Relaxed structures from a DFT study of Ni on Ge's site at the 30° Shockley partial in Ge (Fd-3m)

They can include metastable forms and reference structures, such as a clean host or a free molecule. Learned potentials proposed many of the starting structures, and made any amorphous part.

The defect in the dipole's cell (Ge575Ni, charge +2), relaxed in r2SCAN:
576
Lattice="21.4749 -19.7064 0.976 20.3655 19.7064 -0.8394 0 0 16.0607" pbc="T T T"
Ge 12.512 9.428 -0.348
Ge 28.773 10.25 -0.276
Ge 17.221 6.147 -0.171
Ge 26.498 6.958 -0.184
Ge 19.522 9.417 -0.159
Ge 26.473 9.411 -0.199
Ge 14.85 10.242 -0.227
Ge 21.842 10.231 -0.153
Ge 14.872 12.717 -0.21
Ge 24.165 13.512 -0.151
Ge 21.948 2.861 -0.055
Ge 17.278 3.686 -0.099
Ge 24.253 3.682 -0.078
Ge 24.191 6.139 -0.138
Ge 19.544 6.956 -0.141
Ge 21.85 12.692 -0.123
Ge 17.215 13.518 -0.137
Ge 17.271 15.979 -0.057
Ge 24.204 15.971 -0.08
Ge 19.612 16.8 -0.033
Ge 19.755 -0.415 0.084
Ge 15.199 0.405 0.071
Ge 22.058 0.403 0.063
Ge 12.933 -0.428 0.152
Ge 12.971 -2.9 0.286
Ge 26.908 -2.863 0.261
Ge 31.692 -3.558 0.416
Ge 10.748 -6.301 0.462
Ge 31.681 -6.067 0.504
Ge 10.74 -3.894 0.457
Ge 8.41 -7.023 0.583
Ge 6.139 -2.893 0.696
Ge 34.053 -2.611 0.722
Ge 6.201 -0.407 0.871
Ge 3.941 0.429 0.975
Ge 41.265 -0.434 1.12
Ge 38.97 0.405 1.167
Ge 4.231 2.887 1.207
Ge 6.6 3.692 1.279
Ni 34.278 -0.417 1.425
Ge 6.65 6.161 1.368
Ge 34.568 3.769 1.522
Ge 34.585 6.207 1.556
Ge 8.999 6.949 1.574
Ge 11.349 10.287 1.627
Ge 11.433 2.814 1.749
Ge 13.709 6.141 1.739
Ge 29.966 7.004 1.685
Ge 29.947 9.445 1.7
Ge 9.597 -0.65 1.79
Ge 32.292 2.919 1.769
Ge 13.754 3.673 1.827
Ge 27.673 6.15 1.81
Ge 16.037 6.962 1.819
Ge 16.025 9.429 1.793
Ge 18.355 10.237 1.844
Ge 25.313 10.225 1.816
Ge 25.313 12.677 1.839
Ge 18.459 2.864 1.933
Ge 25.431 2.867 1.929
Ge 20.774 3.678 1.94
Ge 27.729 3.693 1.871
Ge 20.713 6.137 1.877
Ge 23.027 6.952 1.869
Ge 23.001 9.409 1.852
Ge 18.37 12.7 1.874
Ge 20.696 13.515 1.891
Ge 23.07 16.805 1.948
Ge 30.233 -0.381 2.039
Ge 25.576 0.409 2.021
Ge 20.749 15.976 1.971
Ge 16.29 -0.419 2.131
Ge 23.27 -0.415 2.06
Ge 11.747 0.387 2.132
Ge 18.592 0.407 2.088
Ge 18.755 -16.831 2.203
Ge 21.078 -15.991 2.179
Ge 21.079 -3.688 2.206
Ge 16.425 -2.877 2.224
Ge 23.394 -2.872 2.209
Ge 21.137 -13.531 2.259
Ge 16.526 -12.692 2.317
Ge 23.465 -12.709 2.268
Ge 16.53 -10.239 2.341
Ge 23.487 -10.245 2.299
Ge 18.841 -9.423 2.299
Ge 25.818 -9.429 2.342
Ge 18.82 -6.965 2.282
Ge 25.812 -6.962 2.317
Ge 14.176 -6.166 2.35
Ge 21.135 -6.148 2.269
Ge 14.13 -3.71 2.291
Ge 28.111 -3.674 2.303
Ge 28.146 -6.141 2.395
Ge 9.582 -3.007 2.431
Ge 30.444 -2.814 2.375
Ge 30.497 -10.268 2.502
Ge 11.899 -9.463 2.464
Ge 11.884 -7.022 2.482
Ge 32.842 -6.925 2.55
Ge 32.471 0.563 2.517
Ge 7.255 -6.218 2.608
Ge 7.277 -3.777 2.65
Ge 35.171 -6.084 2.727
Ge 35.203 -3.57 2.771
Ge 7.574 0.381 2.796
Ge 37.586 -2.872 2.926
Ge 2.821 -0.428 2.974
Ge 0.532 0.415 3.035
Ge 37.744 -0.405 3.124
Ge 35.435 0.483 3.23
Ge 7.8 2.828 3.269
Ge 35.679 2.927 3.508
Ge 10.176 6.089 3.618
Ge 33.435 7.011 3.585
Ge 10.173 3.591 3.681
Ge 31.121 3.867 3.715
Ge 31.103 6.278 3.702
Ge 12.51 6.948 3.716
Ge 12.513 9.437 3.664
Ge 28.791 10.235 3.736
Ge 17.215 6.142 3.843
Ge 26.511 6.963 3.825
Ge 26.48 9.417 3.814
Ge 14.842 10.272 3.773
Ge 14.855 12.76 3.782
Ge 14.948 2.856 3.879
Ge 28.887 2.889 3.881
Ge 17.272 3.679 3.917
Ge 24.262 3.68 3.932
Ge 24.203 6.139 3.874
Ge 19.54 6.953 3.874
Ge 19.522 9.415 3.854
Ge 21.843 10.232 3.86
Ge 21.857 12.694 3.888
Ge 17.204 13.534 3.875
Ge 24.176 13.513 3.861
Ge 24.226 15.974 3.928
Ge 28.976 0.421 4.003
Ge 21.957 2.863 3.956
Ge 17.256 15.998 3.959
Ge 19.594 16.811 3.986
Ge 19.802 -0.412 4.085
Ge 26.692 -0.413 4.066
Ge 15.077 0.402 4.118
Ge 22.105 0.406 4.063
Ge 22.215 -16.82 4.179
Ge 17.632 -15.981 4.237
Ge 24.554 -15.987 4.196
Ge 17.6 -3.694 4.231
Ge 24.579 -3.689 4.237
Ge 19.905 -2.871 4.202
Ge 12.767 -0.453 4.229
Ge 17.669 -13.522 4.308
Ge 24.621 -13.524 4.28
Ge 19.986 -12.703 4.275
Ge 26.961 -12.711 4.34
Ge 20 -10.241 4.305
Ge 22.321 -9.426 4.304
Ge 15.35 -6.972 4.346
Ge 22.305 -6.963 4.285
Ge 17.657 -6.151 4.291
Ge 24.63 -6.151 4.31
Ge 12.973 -2.902 4.308
Ge 26.902 -2.862 4.276
Ge 13.071 -10.263 4.443
Ge 26.992 -10.239 4.364
Ge 15.371 -9.424 4.359
Ge 29.346 -6.939 4.432
Ge 29.331 -9.424 4.483
Ge 10.702 -6.173 4.485
Ge 31.682 -6.076 4.526
Ge 10.683 -3.71 4.489
Ge 31.702 -3.58 4.456
Ge 8.408 -7.022 4.599
Ge 6.184 -2.925 4.7
Ge 34.089 -2.811 4.843
Ge 6.396 -0.457 4.816
Ge 4.091 0.408 4.936
Ge 41.176 -0.421 5.145
Ge 32.308 0.665 5.061
Ge 38.867 0.423 5.21
Ge 4.254 2.877 5.208
Ge 34.452 -0.391 5.316
Ge 6.614 3.682 5.273
Ge 6.658 6.153 5.372
Ge 34.581 3.807 5.528
Ge 34.589 6.236 5.583
Ge 9.003 6.944 5.585
Ge 11.346 10.278 5.645
Ge 32.286 3.021 5.662
Ge 29.962 7.011 5.748
Ge 29.946 9.45 5.741
Ge 11.402 2.797 5.779
Ge 13.736 3.657 5.846
Ge 13.698 6.13 5.756
Ge 27.667 6.157 5.832
Ge 16.028 6.961 5.827
Ge 16.019 9.433 5.793
Ge 25.313 10.221 5.83
Ge 18.465 2.865 5.943
Ge 27.716 3.702 5.882
Ge 20.716 6.137 5.887
Ge 23.03 6.951 5.878
Ge 23.001 9.408 5.864
Ge 18.353 10.235 5.853
Ge 18.372 12.699 5.876
Ge 25.308 12.673 5.859
Ge 20.699 13.517 5.898
Ge 30.262 -0.358 5.98
Ge 25.423 2.867 5.951
Ge 20.778 3.678 5.95
Ge 20.757 15.978 5.972
Ge 23.081 16.807 5.951
Ge 16.327 -0.419 6.096
Ge 23.25 -0.415 6.099
Ge 18.62 0.408 6.069
Ge 25.549 0.41 6.074
Ge 18.741 -16.817 6.232
Ge 21.07 -15.99 6.2
Ge 21.077 -3.687 6.223
Ge 16.43 -2.877 6.23
Ge 23.392 -2.872 6.226
Ge 21.133 -13.527 6.277
Ge 16.535 -12.68 6.332
Ge 23.46 -12.705 6.286
Ge 23.487 -10.239 6.316
Ge 18.844 -9.417 6.318
Ge 18.82 -6.96 6.303
Ge 25.815 -6.957 6.335
Ge 21.134 -6.146 6.287
Ge 14.137 -3.713 6.312
Ge 28.118 -3.66 6.323
Ge 11.576 0.361 6.252
Ge 16.533 -10.229 6.359
Ge 25.817 -9.425 6.36
Ge 11.888 -7.026 6.447
Ge 14.182 -6.168 6.358
Ge 28.146 -6.132 6.409
Ge 30.449 -2.8 6.391
Ge 30.496 -10.276 6.517
Ge 11.9 -9.463 6.455
Ge 32.84 -6.942 6.576
Ge 7.248 -6.223 6.628
Ge 9.55 -2.999 6.579
Ge 7.254 -3.786 6.699
Ge 35.182 -6.146 6.782
Ge 35.221 -3.674 6.87
Ge 2.879 -0.423 6.921
Ge 7.39 0.416 6.917
Ge 37.583 -2.88 6.959
Ge 0.582 0.416 6.993
Ge 9.529 -0.645 7.249
Ge 37.745 -0.413 7.244
Ge 7.763 2.848 7.302
Ge 35.455 0.456 7.403
Ge 35.657 2.921 7.511
Ge 10.165 6.087 7.637
Ge 33.431 7.024 7.612
Ge 10.152 3.594 7.703
Ge 31.155 3.724 7.736
Ge 31.136 6.18 7.725
Ge 12.504 6.941 7.733
Ge 12.512 9.424 7.679
Ge 26.499 6.96 7.844
Ge 26.474 9.412 7.831
Ge 14.851 10.236 7.796
Ge 28.775 10.25 7.753
Ge 14.879 12.706 7.811
Ge 14.963 2.856 7.889
Ge 28.872 2.898 7.893
Ge 17.279 3.688 7.927
Ge 17.221 6.15 7.852
Ge 24.192 6.139 7.891
Ge 19.545 6.956 7.886
Ge 19.523 9.418 7.865
Ge 21.843 10.231 7.874
Ge 21.85 12.693 7.902
Ge 17.218 13.513 7.887
Ge 24.165 13.512 7.877
Ge 24.204 15.972 7.946
Ge 29.067 0.449 7.984
Ge 21.947 2.862 7.973
Ge 24.251 3.682 7.95
Ge 17.28 15.975 7.969
Ge 19.619 16.804 7.996
Ge 19.759 -0.414 8.111
Ge 26.766 -0.408 8.071
Ge 15.2 0.406 8.1
Ge 22.062 0.403 8.088
Ge 22.229 -16.82 8.185
Ge 24.567 -15.992 8.198
Ge 17.592 -3.69 8.249
Ge 19.897 -2.871 8.219
Ge 12.933 -0.428 8.182
Ge 17.613 -15.98 8.263
Ge 17.666 -13.521 8.329
Ge 24.627 -13.528 8.288
Ge 19.983 -12.705 8.293
Ge 26.967 -12.722 8.349
Ge 20.001 -10.243 8.321
Ge 22.32 -9.426 8.32
Ge 22.307 -6.963 8.301
Ge 17.647 -6.149 8.309
Ge 24.629 -6.149 8.325
Ge 24.578 -3.686 8.254
Ge 12.972 -2.9 8.316
Ge 26.9 -2.863 8.291
Ge 26.991 -10.249 8.377
Ge 15.366 -9.427 8.378
Ge 15.339 -6.975 8.365
Ge 29.334 -6.947 8.448
Ge 13.052 -10.238 8.466
Ge 29.327 -9.432 8.497
Ge 10.749 -6.303 8.495
Ge 31.668 -6.089 8.546
Ge 10.741 -3.895 8.489
Ge 31.672 -3.593 8.484
Ge 8.411 -7.023 8.613
Ge 6.14 -2.895 8.724
Ge 34.043 -2.832 8.885
Ge 6.197 -0.408 8.895
Ge 3.935 0.428 8.997
Ge 41.295 -0.431 9.141
Ge 39.015 0.415 9.203
Ge 4.228 2.885 9.235
Ge 6.597 3.688 9.308
Ge 34.268 -0.393 9.403
Ge 6.647 6.156 9.398
Ge 34.567 3.765 9.564
Ge 34.587 6.204 9.596
Ge 8.996 6.941 9.605
Ge 29.958 7.018 9.727
Ge 29.943 9.455 9.739
Ge 11.347 10.268 9.659
Ge 9.594 -0.651 9.818
Ge 11.432 2.812 9.778
Ge 32.263 2.997 9.779
Ge 13.71 6.137 9.767
Ge 27.667 6.158 9.845
Ge 16.039 6.956 9.845
Ge 16.028 9.42 9.817
Ge 25.313 10.225 9.847
Ge 13.754 3.671 9.856
Ge 27.714 3.703 9.905
Ge 20.713 6.138 9.906
Ge 23.028 6.951 9.899
Ge 23.001 9.409 9.881
Ge 18.357 10.23 9.87
Ge 18.376 12.693 9.898
Ge 25.312 12.678 9.869
Ge 20.7 13.512 9.919
Ge 18.46 2.866 9.962
Ge 25.421 2.868 9.962
Ge 20.775 3.678 9.97
Ge 20.755 15.973 9.998
Ge 23.075 16.804 9.978
Ge 23.258 -0.416 10.093
Ge 30.102 -0.392 10.066
Ge 18.596 0.409 10.118
Ge 25.556 0.41 10.057
Ge 18.765 -16.819 10.238
Ge 21.085 -15.99 10.209
Ge 21.075 -3.689 10.237
Ge 23.387 -2.873 10.239
Ge 16.293 -0.417 10.16
Ge 11.745 0.385 10.162
Ge 21.142 -13.529 10.29
Ge 23.466 -12.711 10.299
Ge 23.486 -10.246 10.33
Ge 18.841 -9.422 10.331
Ge 18.819 -6.965 10.314
Ge 25.805 -6.967 10.349
Ge 21.132 -6.148 10.3
Ge 14.131 -3.709 10.323
Ge 28.091 -3.68 10.341
Ge 16.426 -2.876 10.255
Ge 16.529 -12.691 10.354
Ge 16.53 -10.239 10.375
Ge 25.814 -9.433 10.373
Ge 14.176 -6.165 10.383
Ge 28.133 -6.146 10.427
Ge 30.411 -2.822 10.419
Ge 32.253 0.639 10.411
Ge 30.494 -10.28 10.533
Ge 11.899 -9.463 10.506
Ge 11.884 -7.022 10.519
Ge 9.58 -3.007 10.461
Ge 32.843 -6.953 10.587
Ge 7.254 -6.22 10.639
Ge 7.275 -3.778 10.68
Ge 35.194 -6.171 10.785
Ge 7.568 0.378 10.825
Ge 35.239 -3.706 10.868
Ge 37.608 -2.908 10.961
Ge 2.833 -0.429 11.004
Ge 0.547 0.411 11.068
Ge 37.896 -0.452 11.195
Ge 35.639 0.38 11.329
Ge 7.798 2.825 11.299
Ge 35.699 2.864 11.514
Ge 10.174 6.081 11.648
Ge 33.439 6.989 11.632
Ge 10.17 3.585 11.712
Ge 31.097 6.284 11.742
Ge 12.509 6.937 11.748
Ge 12.514 9.421 11.696
Ge 31.106 3.876 11.753
Ge 26.477 9.419 11.847
Ge 14.852 10.232 11.812
Ge 28.789 10.236 11.775
Ge 14.876 12.701 11.829
Ge 14.948 2.855 11.909
Ge 28.874 2.89 11.908
Ge 17.272 3.679 11.949
Ge 17.215 6.142 11.874
Ge 24.2 6.139 11.907
Ge 19.539 6.953 11.905
Ge 26.507 6.966 11.861
Ge 19.522 9.415 11.884
Ge 21.843 10.231 11.891
Ge 21.857 12.693 11.918
Ge 17.215 13.505 11.907
Ge 24.175 13.512 11.892
Ge 28.92 0.42 12.045
Ge 21.955 2.863 11.99
Ge 24.26 3.681 11.969
Ge 17.271 15.963 11.994
Ge 24.226 15.973 11.96
Ge 19.605 16.799 12.018
Ge 19.802 -0.412 12.119
Ge 26.653 -0.414 12.114
Ge 15.077 0.402 12.148
Ge 22.103 0.406 12.1
Ge 22.216 -16.823 12.213
Ge 24.554 -15.991 12.228
Ge 19.903 -2.871 12.234
Ge 17.632 -15.992 12.272
Ge 17.673 -13.533 12.341
Ge 24.62 -13.528 12.311
Ge 19.986 -12.709 12.305
Ge 19.998 -10.247 12.336
Ge 22.317 -9.43 12.334
Ge 22.299 -6.968 12.317
Ge 17.655 -6.153 12.323
Ge 24.621 -6.155 12.34
Ge 17.599 -3.696 12.263
Ge 24.565 -3.695 12.27
Ge 12.972 -2.901 12.339
Ge 26.879 -2.865 12.307
Ge 12.767 -0.453 12.259
Ge 26.959 -12.716 12.371
Ge 26.988 -10.245 12.394
Ge 15.37 -9.429 12.392
Ge 15.349 -6.976 12.378
Ge 13.073 -10.279 12.482
Ge 29.327 -9.433 12.512
Ge 29.338 -6.95 12.458
Ge 10.7 -6.171 12.518
Ge 10.682 -3.708 12.52
Ge 31.69 -3.603 12.485
Ge 8.406 -7.021 12.633
Ge 31.674 -6.095 12.554
Ge 6.184 -2.925 12.732
Ge 6.396 -0.458 12.85
Ge 34.083 -2.868 12.87
Ge 4.09 0.406 12.973
Ge 32.342 0.614 12.979
Ge 41.225 -0.436 13.198
Ge 4.253 2.876 13.241
Ge 34.482 -0.454 13.328
Ge 38.934 0.4 13.265
Ge 6.614 3.679 13.305
Ge 6.657 6.151 13.403
Ge 34.603 3.716 13.57
Ge 34.601 6.17 13.616
Ge 9.002 6.939 13.615
Ge 32.295 2.967 13.657
Ge 11.346 10.268 13.674
Ge 11.401 2.795 13.809
Ge 13.698 6.127 13.789
Ge 29.963 7.002 13.792
Ge 16.023 9.42 13.837
Ge 29.947 9.444 13.778
Ge 13.736 3.654 13.878
Ge 27.719 3.699 13.917
Ge 20.714 6.138 13.92
Ge 27.666 6.155 13.866
Ge 16.03 6.952 13.866
Ge 23.027 6.952 13.911
Ge 22.999 9.408 13.896
Ge 18.355 10.229 13.889
Ge 25.311 10.222 13.864
Ge 18.375 12.692 13.917
Ge 25.306 12.674 13.891
Ge 20.701 13.511 13.933
Ge 30.281 -0.37 13.967
Ge 18.464 2.865 13.976
Ge 25.425 2.866 13.987
Ge 20.776 3.679 13.984
Ge 20.76 15.971 14.009
Ge 23.083 16.805 13.985
Ge 16.326 -0.42 14.128
Ge 23.246 -0.416 14.143
Ge 18.618 0.408 14.103
Ge 25.544 0.409 14.126
Ge 21.067 -15.994 14.235
Ge 18.742 -16.835 14.268
Ge 21.132 -13.533 14.309
Ge 23.459 -12.708 14.318
Ge 23.484 -10.243 14.346
Ge 18.84 -9.426 14.348
Ge 18.817 -6.968 14.334
Ge 21.13 -6.15 14.318
Ge 14.136 -3.714 14.343
Ge 21.073 -3.691 14.256
Ge 28.103 -3.666 14.343
Ge 16.429 -2.878 14.261
Ge 23.386 -2.874 14.259
Ge 11.576 0.36 14.284
Ge 16.531 -12.7 14.363
Ge 16.529 -10.245 14.39
Ge 25.816 -9.428 14.39
Ge 25.81 -6.961 14.362
Ge 14.181 -6.169 14.389
Ge 28.143 -6.135 14.434
Ge 30.434 -2.807 14.409
Ge 30.495 -10.281 14.546
Ge 11.898 -9.466 14.484
Ge 11.887 -7.027 14.476
Ge 32.838 -6.953 14.603
Ge 9.549 -2.997 14.61
Ge 7.245 -6.222 14.661
Ge 7.253 -3.784 14.732
Ge 35.187 -6.181 14.802
Ge 35.208 -3.721 14.904
Ge 37.585 -2.912 14.977
Ge 2.887 -0.426 14.966
Ge 0.592 0.411 15.046
Ge 7.39 0.417 14.95
Ge 37.734 -0.447 15.248
Ge 9.529 -0.645 15.281
Ge 7.764 2.849 15.334
Ge 35.381 0.228 15.548
Ge 35.622 2.771 15.574
Ge 33.436 7.005 15.628
Ge 10.153 3.595 15.735
Ge 10.166 6.089 15.668
Ge 31.192 3.663 15.769
Ge 31.151 6.136 15.753
Ge 12.505 6.942 15.765
Ge 14.963 2.855 15.921
Ge 28.891 2.885 15.919
Ge 29.139 0.44 16.019
Ge 26.809 -0.408 16.107
Ge 22.229 -16.823 16.22
Ge 24.568 -15.992 16.231
Ge 17.573 -16.031 16.296
Ge 24.627 -13.527 16.319
Ge 19.97 -12.724 16.324
Ge 22.305 -6.967 16.331
Ge 17.645 -6.152 16.339
Ge 17.591 -3.693 16.28
Ge 24.581 -3.686 16.283
Ge 19.896 -2.873 16.251
Ge 17.647 -13.558 16.359
Ge 26.969 -12.72 16.381
Ge 19.993 -10.257 16.351
Ge 26.994 -10.244 16.407
Ge 15.364 -9.433 16.405
Ge 22.316 -9.432 16.35
Ge 15.337 -6.979 16.394
Ge 24.631 -6.149 16.355
Ge 13.053 -10.251 16.487
Ge 29.334 -9.425 16.524
Ge 29.34 -6.935 16.471
